Relaxed structures: I4/mmm Cs2HgO2(001) on Fm-3m PbS(100)

1 cell of Cs2HgO2(001) on 1 of PbS(100), with [100] along [011]; the film is strained by −3.5% and −3.5% in the plane and +3.2% along its normal. The learned potential PET-MAD placed the film on the substrate, for up to three pairs of terminations. DFT then relaxed up to 6 Å on each side of the interface, with the rest of the substrate held and the rest of the film rigid, and the same atoms of each slab alone.

The interface (6 Cs, 3 Hg, 6 O, 8 Pb and 8 S atoms), relaxed in r2SCAN+rVV10:
31
Lattice="4.2033 0 0 0 4.2033 0 0 0 57.6" pbc="T T F"
Pb 2.106 2.104 6.611
S 0.006 0.008 6.657
S 2.107 2.099 9.388
Pb 0.003 4.201 9.432
S 0 0 12.541
Pb 2.102 2.102 12.541
Pb 0 0 15.513
S 2.102 2.102 15.513
S 0 0 18.485
Pb 2.102 2.102 18.485
Pb 0 0 21.458
S 2.102 2.102 21.458
Pb 2.101 2.111 24.541
S 0 4.185 24.65
S 2.1 2.042 27.302
Pb 0.002 0.116 27.446
Cs 2.115 2.662 30.764
O 0.016 0.568 31.277
Hg 0.009 0.56 33.243
O 0.003 0.557 35.211
Cs 2.107 2.66 35.747
Cs 0.006 0.557 38.236
O 2.108 2.659 38.769
Hg 2.108 2.66 40.755
O 2.107 2.66 42.74
Cs 0.005 0.558 43.272
Cs 2.107 2.659 45.761
O 0.006 0.557 46.295
Hg 0.01 0.56 48.266
O 0.015 0.562 50.232
Cs 2.114 2.663 50.91

The strained slab of I4/mmm Cs2HgO2(001) alone (6 Cs, 3 Hg and 6 O atoms), relaxed in r2SCAN+rVV10:
15
Lattice="4.2033 0 0 0 4.2033 0 0 0 33.6" pbc="T T F"
Cs 2.113 2.665 6.711
O 0.013 0.564 7.322
Hg 0.008 0.561 9.288
O 0.003 0.558 11.254
Cs 2.106 2.659 11.801
Cs 0.005 0.557 14.29
O 2.107 2.659 14.824
Hg 2.107 2.659 16.809
O 2.106 2.659 18.795
Cs 0.004 0.557 19.327
Cs 2.106 2.659 21.816
O 0.005 0.557 22.349
Hg 0.009 0.559 24.321
O 0.014 0.562 26.287
Cs 2.113 2.663 26.965
